Relaxed structures from a DFT study of Cl on O's site in amorphous In-Ga-Zn oxide (In:Ga:Zn = 10:1:1)

They can include metastable forms and reference structures, such as a clean host or a free molecule. Learned potentials proposed many of the starting structures, and made any amorphous part.

A periodic cell (ClGa6In60O104Zn6, charge +1), relaxed in r2SCAN:
177
Lattice="13.3139 0 0 0 13.3139 0 0 0 13.3139" pbc="T T T"
O 2.422 4.862 0.049
Zn 10.89 5.665 0.015
O 1.896 7.739 0.028
In 13.081 7.858 0.036
O 8.751 10.74 0.095
In 6.257 3.415 0.253
In 6.323 6.74 0.257
O 1.748 2.415 0.602
O 12.772 5.672 0.647
In 6.899 9.642 0.624
In 10.382 9.633 0.62
In 3.025 9.606 0.939
O 6.251 11.602 0.901
In 8.199 12.652 0.948
O 10.066 0.281 1.014
O 5.021 8.521 0.983
O 4.629 2.337 1.073
In 13.124 11.522 1.068
O 4.924 5.463 1.178
In 3.038 6.46 1.343
O 9.642 3.156 1.522
Ga 8.558 4.723 1.642
In 0.185 1.548 1.679
O 10.086 5.813 1.775
O 1.399 10.6 1.908
In 2.946 3.447 2.006
O 11.46 10.854 2.142
O 7.024 3.628 2.246
O 12.76 8.104 2.232
O 6.943 0.491 2.324
O 7.483 6.258 2.256
O 9.596 9.113 2.496
In 5.22 12.271 2.528
O 12.852 13.139 2.471
O 2.822 8.185 2.559
O 3.853 10.688 2.733
O 2.206 5.242 2.805
In 11.89 6.118 2.76
O 12.263 2.946 2.909
O 6.891 9.174 2.897
In 5.679 2.081 2.982
In 10.8 12.733 2.953
Ga 10.445 2.671 3.058
O 4.211 0.576 3.238
In 5.905 5.253 3.233
In 8.636 7.509 3.342
In 4.865 8.693 3.301
O 8.834 11.907 3.258
O 1.621 2.067 3.362
O 4.401 3.696 3.539
In 11.426 9.249 3.529
Ga 2.15 10.9 3.568
In 1.135 7.898 3.721
O 9.917 1.191 3.982
O 4.7 6.737 4.02
O 10.606 7.213 4.127
In 7.832 0.195 4.297
Ga 2.766 0.891 4.265
O 13.236 6.31 4.258
In 7.885 10.355 4.343
Cl 9.569 4.31 4.355
O 6.282 11.885 4.366
O 1.927 12.533 4.457
In 0.165 3.105 4.616
In 3.258 5.344 4.701
O 1.165 9.801 4.71
O 6.675 1.911 4.855
O 11.46 12.404 4.97
O 6.836 5.276 5.123
O 4.469 9.625 5.167
O 8.433 8.472 5.27
Zn 7.607 3.563 5.394
O 2.161 7.121 5.449
In 0.097 12.685 5.415
O 1.645 4.254 5.482
O 11.569 9.433 5.572
O 12.976 1.416 5.856
O 3.326 1.528 5.855
O 12.372 4.322 5.901
In 10.55 0.676 6.082
In 10.563 7.633 6.172
In 5.289 11.298 6.157
O 8.635 13.226 6.215
O 4.258 4.191 6.344
In 0.507 5.917 6.287
In 5.28 1.904 6.533
In 3.25 8.633 6.486
O 7.265 10.566 6.596
Zn 2.666 3.158 6.712
In 13.174 9.606 6.846
O 9.936 2.643 6.871
In 5.761 5.466 6.937
Ga 10.963 4.183 7.003
O 10.043 5.738 6.986
O 5.776 13.16 7.131
O 6.811 3.317 7.215
O 12.553 7.401 7.247
In 7.539 8.59 7.269
O 0.345 11.686 7.251
O 4.388 7.149 7.366
O 1.685 9.222 7.752
O 4.187 10.521 7.79
In 12.818 1.988 7.901
In 7.776 12.346 7.883
O 11.399 0.372 8.004
O 7.237 6.558 7.952
O 9.54 8.322 7.951
O 1.405 2.912 8.12
O 1.663 5.99 8.117
In 8.413 2.705 8.355
O 2.802 13.11 8.407
O 4.448 1.891 8.545
O 12.077 3.845 8.531
In 2.228 11.146 8.459
In 9.215 6.246 8.799
Ga 3.344 6.647 8.852
O 12.096 9.673 8.93
Zn 12.877 12.489 8.909
Zn 10.141 9.862 8.989
In 4.801 13.107 9.105
O 8.434 0.809 9.209
O 4.868 5.395 9.191
O 9.249 11.549 9.195
In 12.452 7.607 9.337
O 6.793 8.854 9.256
In 2.301 1.528 9.45
O 9.446 4.164 9.473
In 1.26 4.559 9.547
O 6.506 11.84 9.504
Zn 10.264 0.005 9.647
O 0.187 1.004 9.639
In 5.173 10.045 9.744
In 5.017 3.379 9.797
In 6.135 6.99 9.934
O 3.871 8.299 9.857
O 7.064 3.14 10.071
O 10.816 6.678 10.167
O 0.997 11.32 10.17
O 2.892 3.512 10.367
In 11.305 3.714 10.46
O 3.98 11.619 10.498
O 2.404 6.252 10.561
O 8.075 6.343 10.649
O 11.733 12.311 10.598
In 7.331 1.176 10.993
O 9.799 9.594 10.967
In 12.568 10.385 10.958
O 5.281 0.735 11.119
O 10.804 1.654 11.055
O 13.239 4.238 11.088
O 0.161 8.283 11.062
In 8.181 10.974 11.061
In 2.314 8.289 11.291
O 2.239 0.881 11.398
In 8.313 4.314 11.36
In 12.732 0.703 11.586
In 9.395 7.69 11.612
In 3.693 5.106 11.775
O 5.275 6.486 11.777
O 6.292 10.216 11.766
In 2.26 12.097 11.793
O 4.932 3.388 11.963
O 7.668 12.786 12.116
O 10.288 4.248 12.215
In 5.44 12.113 12.195
O 2.615 10.096 12.326
O 8.014 2.4 12.559
In 3.693 1.526 12.681
O 0.441 12.711 12.846
O 12.372 9.98 13.023
In 10.163 2.079 13.127
In 0.498 4.024 13.068
O 10.927 7.677 13.071
O 7.912 8.004 13.125
O 12.428 2.203 13.225
O 7.648 5.003 13.252
O 3.779 12.767 13.287

A periodic cell (ClGa6In60O104Zn6, charge +1), relaxed in HSE06:
177
Lattice="13.3139 0 0 0 13.3139 0 0 0 13.3139" pbc="T T T"
O 2.44 4.876 0.026
Zn 10.904 5.662 0.016
O 1.873 7.739 0.03
In 13.064 7.866 0.041
O 8.742 10.732 0.13
In 6.263 3.425 0.249
In 6.314 6.742 0.241
O 1.674 2.477 0.643
O 12.785 5.687 0.629
In 6.893 9.645 0.626
In 10.38 9.641 0.631
In 3.02 9.608 0.939
O 6.244 11.601 0.912
In 8.183 12.643 0.941
O 10.023 0.28 1.027
O 4.621 2.348 1.047
O 5.018 8.542 0.984
In 13.117 11.532 1.049
O 4.929 5.496 1.172
In 3.029 6.457 1.335
O 9.633 3.149 1.537
Ga 8.561 4.724 1.648
In 0.136 1.608 1.711
O 10.116 5.779 1.782
O 1.409 10.643 1.876
In 2.936 3.439 2.003
O 11.468 10.855 2.149
O 7.007 3.624 2.233
O 12.751 8.109 2.237
O 6.937 0.471 2.34
O 7.507 6.246 2.281
O 12.804 13.163 2.384
O 2.811 8.182 2.542
O 9.618 9.087 2.492
In 5.225 12.255 2.551
O 3.844 10.688 2.744
O 2.221 5.237 2.792
In 11.88 6.15 2.774
O 6.883 9.18 2.903
In 5.671 2.07 2.967
O 12.239 2.944 2.962
In 10.789 12.731 2.954
Ga 10.419 2.675 3.083
O 4.2 0.569 3.212
In 5.9 5.254 3.219
In 4.857 8.692 3.294
O 8.842 11.893 3.311
O 1.609 2.072 3.382
In 8.625 7.525 3.358
O 4.404 3.691 3.507
In 11.423 9.25 3.529
Ga 2.13 10.918 3.548
In 1.141 7.899 3.72
O 9.902 1.186 3.991
O 4.688 6.734 3.988
O 10.589 7.217 4.145
In 7.828 0.186 4.304
Ga 2.769 0.896 4.257
O 13.233 6.331 4.259
Cl 9.545 4.307 4.375
In 7.862 10.353 4.357
O 6.273 11.879 4.385
O 1.9 12.549 4.444
In 0.165 3.114 4.644
In 3.258 5.338 4.685
O 1.162 9.799 4.668
O 6.65 1.888 4.846
O 11.489 12.463 4.963
O 6.8 5.263 5.119
O 4.489 9.603 5.177
O 8.409 8.482 5.267
Zn 7.564 3.551 5.391
O 2.166 7.115 5.439
O 1.644 4.265 5.481
In 0.108 12.719 5.451
O 11.587 9.422 5.565
O 3.352 1.534 5.841
O 13.028 1.436 5.89
O 12.384 4.34 5.922
In 10.532 0.677 6.093
In 10.585 7.629 6.183
In 5.301 11.27 6.174
O 8.627 13.228 6.222
O 4.247 4.229 6.33
In 0.521 5.928 6.291
In 5.291 1.861 6.546
In 3.258 8.613 6.468
O 7.267 10.556 6.608
Zn 2.676 3.163 6.705
In 13.17 9.612 6.849
O 9.936 2.643 6.88
In 5.749 5.48 6.929
Ga 10.974 4.174 7.018
O 10.082 5.745 7.013
O 5.774 13.135 7.143
O 6.803 3.284 7.218
O 0.347 11.688 7.249
O 12.569 7.417 7.268
In 7.55 8.582 7.272
O 4.386 7.155 7.379
O 1.697 9.253 7.688
O 4.191 10.537 7.8
In 12.844 1.98 7.923
O 7.252 6.545 7.937
O 9.544 8.327 7.935
In 7.774 12.342 7.882
O 11.416 0.38 7.992
O 1.427 2.904 8.138
O 1.668 5.979 8.126
In 8.414 2.715 8.36
In 2.236 11.152 8.428
O 2.816 13.111 8.433
O 12.065 3.803 8.545
O 4.474 1.877 8.559
In 9.226 6.245 8.803
Ga 3.342 6.656 8.862
Zn 12.89 12.491 8.915
O 12.101 9.694 8.951
Zn 10.142 9.866 9.006
In 4.813 13.091 9.115
O 8.428 0.822 9.21
O 4.879 5.395 9.182
O 6.74 8.822 9.229
O 9.246 11.561 9.182
In 12.425 7.64 9.349
In 2.314 1.526 9.466
O 9.457 4.163 9.479
O 6.513 11.816 9.496
In 1.288 4.553 9.557
Zn 10.267 13.31 9.626
O 0.199 1.003 9.664
In 5.153 10.027 9.746
In 5.04 3.383 9.78
In 6.155 6.96 9.921
O 3.817 8.318 9.856
O 7.079 3.146 10.079
O 1.037 11.316 10.146
O 10.795 6.729 10.166
O 2.924 3.515 10.356
In 11.309 3.672 10.47
O 4.009 11.618 10.511
O 2.416 6.244 10.567
O 8.084 6.335 10.646
O 11.743 12.297 10.582
O 9.699 9.586 10.946
In 7.352 1.18 10.998
In 12.637 10.413 10.973
In 8.145 10.986 11.029
O 5.317 0.722 11.119
O 10.794 1.638 11.066
O 13.249 4.216 11.076
O 0.163 8.295 11.057
In 2.302 8.281 11.305
O 2.29 0.887 11.409
In 8.328 4.313 11.365
In 12.707 0.686 11.592
In 9.368 7.7 11.624
In 3.711 5.098 11.764
O 5.283 6.479 11.758
O 6.291 10.216 11.764
In 2.285 12.097 11.781
O 4.961 3.391 11.948
O 7.669 12.778 12.111
O 10.295 4.244 12.207
In 5.452 12.098 12.195
O 2.611 10.091 12.331
In 3.777 1.504 12.641
O 8.019 2.403 12.558
O 0.419 12.626 12.754
O 12.355 9.977 13.017
In 10.159 2.073 13.145
In 0.51 4.051 13.054
O 10.907 7.686 13.067
O 7.884 8.001 13.128
O 12.399 2.18 13.219
O 7.652 5.004 13.254
O 3.8 12.765 13.261

A periodic cell (Ga6In60O105Zn6), relaxed in r2SCAN:
177
Lattice="13.3139 0 0 0 13.3139 0 0 0 13.3139" pbc="T T T"
O 3.812 12.801 0.02
O 2.411 4.84 0.124
Zn 10.861 5.609 0.093
In 13.057 7.747 0.088
O 1.864 7.756 0.089
O 8.755 10.714 0.066
In 6.317 3.315 0.259
In 6.305 6.67 0.303
O 1.813 2.368 0.565
In 6.912 9.578 0.62
In 10.408 9.628 0.555
O 12.707 5.584 0.796
O 6.265 11.526 0.958
In 13.124 11.476 1.038
In 8.221 12.603 0.981
O 10.069 0.251 1.074
O 4.665 2.299 1.086
O 5.046 8.415 1.081
In 3.042 9.517 1.062
O 4.876 5.411 1.222
In 3.009 6.433 1.39
O 9.751 3.235 1.475
In 0.264 1.461 1.623
Ga 8.535 4.706 1.653
O 9.945 5.925 1.761
O 1.393 10.561 1.915
In 2.975 3.422 1.993
O 11.449 10.872 2.13
O 6.943 0.429 2.347
O 7.059 3.568 2.281
O 7.396 6.223 2.288
O 12.742 7.988 2.295
O 9.591 9.102 2.395
O 12.91 13.078 2.433
In 5.221 12.179 2.583
O 2.79 8.096 2.673
O 3.846 10.592 2.837
O 12.36 2.78 2.867
O 2.149 5.196 2.857
O 6.916 9.152 2.929
In 5.655 2.011 3.004
In 11.681 5.907 2.954
In 10.844 12.799 2.98
Ga 10.502 2.808 3.08
O 4.205 0.49 3.232
O 1.701 2.016 3.331
In 5.883 5.17 3.293
In 8.607 7.527 3.255
O 8.896 11.886 3.331
In 4.899 8.593 3.365
In 11.412 9.232 3.458
O 4.382 3.64 3.566
Ga 2.095 10.815 3.597
In 1.027 7.743 3.751
O 9.825 1.315 3.931
O 10.331 4.383 4.044
O 4.708 6.657 4.131
O 10.545 7.29 4.105
In 7.851 0.176 4.306
Ga 2.769 0.808 4.276
O 13.064 6.179 4.45
In 7.9 10.343 4.39
O 6.291 11.842 4.425
O 1.969 12.433 4.5
In 0.166 2.887 4.62
In 3.145 5.304 4.72
O 1.088 9.699 4.703
O 6.6 1.808 4.899
O 11.552 12.793 4.997
O 6.881 5.13 5.155
O 8.397 8.439 5.273
O 4.583 9.501 5.252
Zn 7.525 3.422 5.508
O 2.115 7.077 5.484
O 11.474 9.584 5.505
In 0.186 12.757 5.52
O 1.354 4.248 5.62
O 3.421 1.505 5.81
Ga 10.415 4.208 5.876
In 10.452 0.984 6.036
O 11.79 2.974 5.993
O 0.544 1.379 6.068
In 10.521 7.752 6.122
In 5.319 11.219 6.227
O 8.67 13.228 6.222
O 9.18 2.894 6.432
O 4.028 4.347 6.357
In 0.517 5.994 6.45
In 3.245 8.596 6.51
In 5.28 1.73 6.624
Zn 2.602 3.044 6.614
O 7.315 10.538 6.651
O 10.17 5.749 6.766
In 13.127 9.632 6.762
In 5.68 5.415 6.942
O 12.505 7.497 7.109
O 5.796 13.064 7.224
In 7.517 8.533 7.279
O 0.267 11.681 7.319
O 6.517 3.297 7.366
O 4.341 7.135 7.456
O 1.64 9.237 7.662
In 12.849 2.342 7.812
O 4.188 10.482 7.846
O 7.277 6.454 7.901
In 7.845 12.326 7.903
O 11.297 0.769 7.958
O 9.527 8.286 7.957
O 1.563 2.994 8.183
In 8.294 2.771 8.362
O 1.425 6.34 8.379
In 2.195 11.067 8.522
O 2.791 13.01 8.479
O 4.412 1.8 8.626
O 12.593 4.319 8.569
In 9.32 6.167 8.632
Zn 12.71 12.761 8.664
O 12.146 9.544 8.921
Ga 3.354 6.747 9.003
Zn 10.211 9.824 9.012
O 8.381 0.846 9.16
O 4.873 5.372 9.203
In 12.764 7.497 9.226
O 9.36 11.578 9.216
In 4.817 13.041 9.189
O 6.757 8.74 9.256
In 2.275 1.489 9.43
O 9.533 4.122 9.377
O 6.596 11.754 9.534
O 0.136 1.125 9.553
In 1.297 4.588 9.602
Zn 10.261 0.06 9.702
In 5.007 3.349 9.806
In 5.2 9.991 9.814
In 6.249 6.846 9.935
O 3.776 8.402 9.894
O 10.996 6.569 9.992
O 7.082 3.17 10.127
In 11.45 4.449 10.3
O 1.331 10.764 10.408
O 11.955 12.23 10.382
O 2.905 3.505 10.467
O 8.225 6.27 10.569
O 4.084 11.612 10.585
O 2.489 6.283 10.665
O 9.756 9.54 10.944
In 12.655 10.308 10.89
In 7.379 1.152 11.011
O 5.334 0.718 11.147
O 0.152 8.176 11.114
In 8.183 10.97 11.06
O 10.7 1.283 11.21
O 13.312 4.449 11.229
In 2.265 8.442 11.343
O 2.256 0.784 11.362
In 8.408 4.26 11.37
In 12.745 0.674 11.515
In 9.388 7.648 11.603
In 3.713 5.075 11.849
O 5.354 6.414 11.774
O 6.324 10.173 11.805
In 2.335 12.016 11.876
O 4.958 3.35 11.993
O 10.385 4.267 12.123
O 7.662 12.765 12.158
In 5.466 12.086 12.267
O 2.97 10.08 12.467
O 8.069 2.369 12.578
In 3.689 1.526 12.656
O 0.443 12.64 12.785
O 10.93 7.619 13.018
O 12.382 9.931 12.996
In 10.232 2.02 13.132
O 7.901 7.931 13.118
O 12.482 2.157 13.197
In 0.47 3.998 13.153
O 7.652 4.953 13.25
